Relaxed structures: P-3m1 HfSe2(0001) on P-4m2 AlInAs2(100) [zincblende (110)]

10 cells of HfSe2(0001) on 5 of AlInAs2(100), with [14-50] along [02-1]; the film is strained by +4.4% and −4.2% in the plane and +0.1% along its normal. The learned potential PET-MAD placed the film on the substrate, for up to three pairs of terminations. DFT then relaxed up to 6 Å on each side of the interface, with the rest of the substrate held and the rest of the film rigid, and the same atoms of each slab alone.

The strained slab of P-3m1 HfSe2(0001) alone (40 Hf and 80 Se atoms), relaxed in r2SCAN+rVV10:
120
Lattice="-8.2796 5.8982 0 -4.1398 -11.7964 0 0 0 35.84" pbc="T T F"
Se -5.072 -8.328 7.055
Se -8.798 -7.148 7.055
Se -2.174 -5.969 7.055
Se -5.9 -4.789 7.055
Se -9.626 -3.609 7.055
Se -3.002 -2.43 7.055
Se -6.728 -1.25 7.055
Se -0.104 -0.07 7.055
Se -3.83 1.109 7.055
Se -7.556 2.289 7.055
Hf -3.528 -9.865 8.613
Hf -7.254 -8.685 8.613
Hf -4.356 -6.326 8.613
Hf -8.082 -5.146 8.613
Hf -1.458 -3.967 8.613
Hf -5.184 -2.787 8.613
Hf -8.91 -1.607 8.613
Hf -2.286 -0.428 8.613
Hf -6.012 0.752 8.613
Hf -6.84 4.291 8.613
Se -5.713 -10.224 10.17
Se -2.815 -7.864 10.17
Se -6.541 -6.685 10.17
Se -10.267 -5.505 10.17
Se -3.643 -4.325 10.17
Se -7.369 -3.146 10.17
Se -0.745 -1.966 10.17
Se -4.471 -0.787 10.17
Se -8.197 0.393 10.17
Se -5.299 2.752 10.17
Se -4.141 -11.747 13.273
Se -4.969 -8.208 13.273
Se -8.695 -7.028 13.273
Se -2.071 -5.849 13.273
Se -5.797 -4.669 13.273
Se -9.523 -3.489 13.273
Se -2.899 -2.31 13.273
Se -6.625 -1.13 13.273
Se -3.727 1.229 13.273
Se -7.453 2.409 13.273
Hf -3.425 -9.747 14.827
Hf -7.151 -8.568 14.827
Hf -4.253 -6.208 14.827
Hf -7.979 -5.029 14.827
Hf -1.355 -3.849 14.827
Hf -5.081 -2.669 14.827
Hf -8.807 -1.49 14.827
Hf -2.183 -0.31 14.827
Hf -5.909 0.87 14.827
Hf -6.737 4.409 14.827
Se -5.613 -10.109 16.381
Se -6.441 -6.57 16.381
Se -10.166 -5.391 16.381
Se -3.543 -4.211 16.381
Se -7.269 -3.031 16.381
Se -10.994 -1.852 16.381
Se -4.371 -0.672 16.381
Se -8.097 0.508 16.381
Se -5.199 2.867 16.381
Se -8.925 4.046 16.381
Se -4.141 -11.747 19.471
Se -4.969 -8.208 19.471
Se -8.695 -7.028 19.471
Se -2.071 -5.849 19.471
Se -5.797 -4.669 19.471
Se -9.523 -3.489 19.471
Se -2.899 -2.31 19.471
Se -6.625 -1.13 19.471
Se -3.727 1.229 19.471
Se -7.453 2.409 19.471
Hf -3.425 -9.747 21.025
Hf -7.151 -8.568 21.025
Hf -4.253 -6.208 21.025
Hf -7.979 -5.029 21.025
Hf -1.355 -3.849 21.025
Hf -5.081 -2.669 21.025
Hf -8.807 -1.49 21.025
Hf -2.183 -0.31 21.025
Hf -5.909 0.87 21.025
Hf -6.737 4.409 21.025
Se -5.613 -10.109 22.579
Se -6.441 -6.57 22.579
Se -10.166 -5.391 22.579
Se -3.543 -4.211 22.579
Se -7.269 -3.031 22.579
Se -10.994 -1.852 22.579
Se -4.371 -0.672 22.579
Se -8.097 0.508 22.579
Se -5.199 2.867 22.579
Se -8.925 4.046 22.579
Se -4.898 -8.099 25.687
Se -8.624 -6.92 25.687
Se -12.35 -5.74 25.687
Se -5.726 -4.56 25.687
Se -9.452 -3.381 25.687
Se -2.828 -2.201 25.687
Se -6.554 -1.021 25.687
Se -10.28 0.158 25.687
Se -3.656 1.338 25.687
Se -7.382 2.518 25.687
Hf -7.077 -8.46 27.235
Hf -4.179 -6.101 27.235
Hf -7.905 -4.921 27.235
Hf -11.631 -3.741 27.235
Hf -5.007 -2.562 27.235
Hf -8.733 -1.382 27.235
Hf -2.109 -0.202 27.235
Hf -5.835 0.977 27.235
Hf -9.561 2.157 27.235
Hf -6.663 4.516 27.235
Se -5.532 -9.989 28.785
Se -6.36 -6.45 28.785
Se -10.086 -5.27 28.785
Se -3.462 -4.09 28.785
Se -7.188 -2.911 28.785
Se -10.914 -1.731 28.785
Se -4.29 -0.551 28.785
Se -8.016 0.628 28.785
Se -5.118 2.987 28.785
Se -8.844 4.167 28.785

The interface (30 Al, 60 As, 40 Hf, 30 In and 80 Se atoms), relaxed in r2SCAN+rVV10:
240
Lattice="-8.2796 5.8982 0 -4.1398 -11.7964 0 0 0 61.44" pbc="T T F"
As -6.212 -7.72 6.627
As -10.351 -1.822 6.627
As -6.212 -1.822 6.627
As -2.072 -1.822 6.627
As -6.212 4.077 6.627
In -8.281 -6.338 7.281
In -4.142 -6.338 7.281
In -8.281 -0.44 7.281
In -4.142 -0.44 7.281
In -8.281 5.458 7.281
Al -6.208 -8.849 8.808
Al -10.348 -2.951 8.808
Al -6.208 -2.951 8.808
Al -2.068 -2.951 8.808
Al -6.208 2.947 8.808
As -4.139 -10.197 8.873
As -8.278 -4.299 8.873
As -4.139 -4.299 8.873
As -8.278 1.599 8.873
As -4.139 1.6 8.873
As -6.206 -7.53 10.93
As -10.346 -1.632 10.93
As -6.206 -1.632 10.93
As -2.066 -1.631 10.93
As -6.206 4.267 10.93
In -8.275 -5.912 10.968
In -4.136 -5.912 10.968
In -8.275 -0.014 10.968
In -4.136 -0.014 10.968
In -8.275 5.884 10.968
As -4.14 -10.195 13.014
Al -6.21 -8.847 13.014
As -8.28 -4.297 13.014
As -4.14 -4.297 13.014
Al -10.35 -2.949 13.014
Al -6.21 -2.949 13.014
Al -2.07 -2.949 13.014
As -8.28 1.601 13.014
As -4.14 1.601 13.014
Al -6.21 2.949 13.014
As -6.21 -7.499 15.084
In -8.28 -5.898 15.084
In -4.14 -5.898 15.084
As -10.35 -1.601 15.084
As -6.21 -1.601 15.084
As -2.07 -1.601 15.084
In -8.28 0 15.084
In -4.14 0 15.084
In 0 0 15.084
As -6.21 4.297 15.084
As -4.14 -10.195 17.154
Al -6.21 -8.847 17.154
As -8.28 -4.297 17.154
As -4.14 -4.297 17.154
Al -10.35 -2.949 17.154
Al -6.21 -2.949 17.154
Al -2.07 -2.949 17.154
As -8.28 1.601 17.154
As -4.14 1.601 17.154
Al -6.21 2.949 17.154
As -6.21 -7.499 19.223
In -8.28 -5.898 19.223
In -4.14 -5.898 19.223
As -10.35 -1.601 19.223
As -6.21 -1.601 19.223
As -2.07 -1.601 19.223
In -8.28 0 19.223
In -4.14 0 19.223
In 0 0 19.223
As -6.21 4.297 19.223
As -4.14 -10.195 21.293
Al -6.21 -8.847 21.293
As -8.28 -4.297 21.293
As -4.14 -4.297 21.293
Al -10.35 -2.949 21.293
Al -6.21 -2.949 21.293
Al -2.07 -2.949 21.293
As -8.28 1.601 21.293
As -4.14 1.601 21.293
Al -6.21 2.949 21.293
As -6.21 -7.499 23.363
In -8.28 -5.898 23.363
In -4.14 -5.898 23.363
As -10.35 -1.601 23.363
As -6.21 -1.601 23.363
As -2.07 -1.601 23.363
In -8.28 0 23.363
In -4.14 0 23.363
In 0 0 23.363
As -6.21 4.297 23.363
Al -6.213 -8.863 25.406
Al -10.351 -2.961 25.408
Al -6.21 -2.957 25.408
Al -2.068 -2.957 25.409
Al -6.214 2.938 25.409
As -4.14 -10.224 25.472
As -8.279 -4.32 25.461
As -4.139 -4.318 25.458
As -8.282 1.573 25.468
As -4.145 1.572 25.47
As -6.213 -7.474 27.455
As -10.343 -1.58 27.464
As -6.211 -1.573 27.464
As -2.069 -1.567 27.462
As -6.215 4.327 27.46
In -4.142 -11.754 27.645
In -8.283 -5.866 27.615
In -4.138 -5.875 27.602
In -8.278 0.038 27.634
In -4.141 0.038 27.639
Al -6.215 -9.238 29.131
Al -6.22 -3.356 29.119
Al -10.356 -3.35 29.135
Al -2.059 -3.338 29.128
Al -6.203 2.561 29.133
As -4.136 -4.443 29.829
As -4.149 -10.326 29.887
As -8.287 -4.457 29.865
As -8.271 1.467 29.867
As -4.14 1.464 29.879
Se -3.49 -8.124 33.075
Se -7.219 -6.936 33.059
Se -10.946 -5.763 33.056
Se -4.341 -4.611 33.145
Se -8.051 -3.413 33.12
Se -1.449 -2.248 33.052
Se -5.175 -1.073 33.07
Se -8.904 0.104 33.113
Se -2.26 1.305 33.055
Se -6.004 2.479 33.052
Hf -5.688 -8.496 34.617
Hf -9.414 -7.313 34.604
Hf -10.241 -3.778 34.646
Hf -0.716 -0.236 34.601
Hf -4.444 0.94 34.606
Hf -8.179 2.118 34.633
Hf -2.794 -6.136 34.684
Hf -6.519 -4.957 34.676
Hf -3.63 -2.598 34.65
Hf -7.352 -1.413 34.671
Se -4.154 -10.04 36.176
Se -7.877 -8.855 36.163
Se -4.986 -6.521 36.218
Se -8.712 -5.334 36.2
Se -2.066 -4.117 36.207
Se -5.802 -2.945 36.223
Se -9.535 -1.789 36.228
Se -2.897 -0.581 36.174
Se -6.614 0.604 36.188
Se -7.459 4.131 36.167
Se -3.432 -8.01 39.279
Se -7.158 -6.83 39.279
Se -10.884 -5.65 39.279
Se -4.26 -4.471 39.279
Se -7.986 -3.291 39.279
Se -1.362 -2.111 39.279
Se -5.088 -0.932 39.279
Se -8.814 0.248 39.279
Se -2.19 1.427 39.279
Se -5.916 2.607 39.279
Hf -5.613 -8.369 40.834
Hf -9.339 -7.19 40.834
Hf -2.716 -6.01 40.834
Hf -6.441 -4.83 40.834
Hf -10.167 -3.651 40.834
Hf -3.544 -2.471 40.834
Hf -7.269 -1.292 40.834
Hf -0.646 -0.112 40.834
Hf -4.372 1.068 40.834
Hf -8.097 2.248 40.834
Se -4.075 -9.911 42.388
Se -7.801 -8.731 42.388
Se -4.903 -6.372 42.388
Se -8.629 -5.192 42.388
Se -2.005 -4.013 42.388
Se -5.731 -2.833 42.388
Se -9.457 -1.654 42.388
Se -2.833 -0.474 42.388
Se -6.559 0.706 42.388
Se -7.387 4.245 42.388
Se -3.432 -8.01 45.477
Se -7.158 -6.83 45.477
Se -10.884 -5.65 45.477
Se -4.26 -4.471 45.477
Se -7.986 -3.291 45.477
Se -1.362 -2.111 45.477
Se -5.088 -0.932 45.477
Se -8.814 0.248 45.477
Se -2.19 1.427 45.477
Se -5.916 2.607 45.477
Hf -5.613 -8.369 47.032
Hf -9.339 -7.19 47.032
Hf -2.716 -6.01 47.032
Hf -6.441 -4.83 47.032
Hf -10.167 -3.651 47.032
Hf -3.544 -2.471 47.032
Hf -7.269 -1.292 47.032
Hf -0.646 -0.112 47.032
Hf -4.372 1.068 47.032
Hf -8.097 2.248 47.032
Se -4.075 -9.911 48.586
Se -7.801 -8.731 48.586
Se -4.903 -6.372 48.586
Se -8.629 -5.192 48.586
Se -2.005 -4.013 48.586
Se -5.731 -2.833 48.586
Se -9.457 -1.654 48.586
Se -2.833 -0.474 48.586
Se -6.559 0.706 48.586
Se -7.387 4.245 48.586
Se -6.259 -10.26 51.694
Se -3.361 -7.901 51.694
Se -7.087 -6.721 51.694
Se -10.813 -5.542 51.694
Se -4.189 -4.362 51.694
Se -7.915 -3.183 51.694
Se -1.291 -2.003 51.694
Se -5.017 -0.823 51.694
Se -8.743 0.357 51.694
Se -5.845 2.716 51.694
Hf -5.539 -8.262 53.241
Hf -9.265 -7.082 53.241
Hf -2.642 -5.902 53.241
Hf -6.367 -4.723 53.241
Hf -10.093 -3.543 53.241
Hf -3.47 -2.363 53.241
Hf -7.195 -1.184 53.241
Hf -0.572 -0.004 53.241
Hf -4.298 1.175 53.241
Hf -8.023 2.355 53.241
Se -3.995 -9.79 54.791
Se -7.72 -8.611 54.791
Se -4.822 -6.252 54.791
Se -8.548 -5.072 54.791
Se -1.925 -3.892 54.791
Se -5.65 -2.713 54.791
Se -9.376 -1.533 54.791
Se -2.753 -0.353 54.791
Se -6.478 0.826 54.791
Se -7.306 4.365 54.791
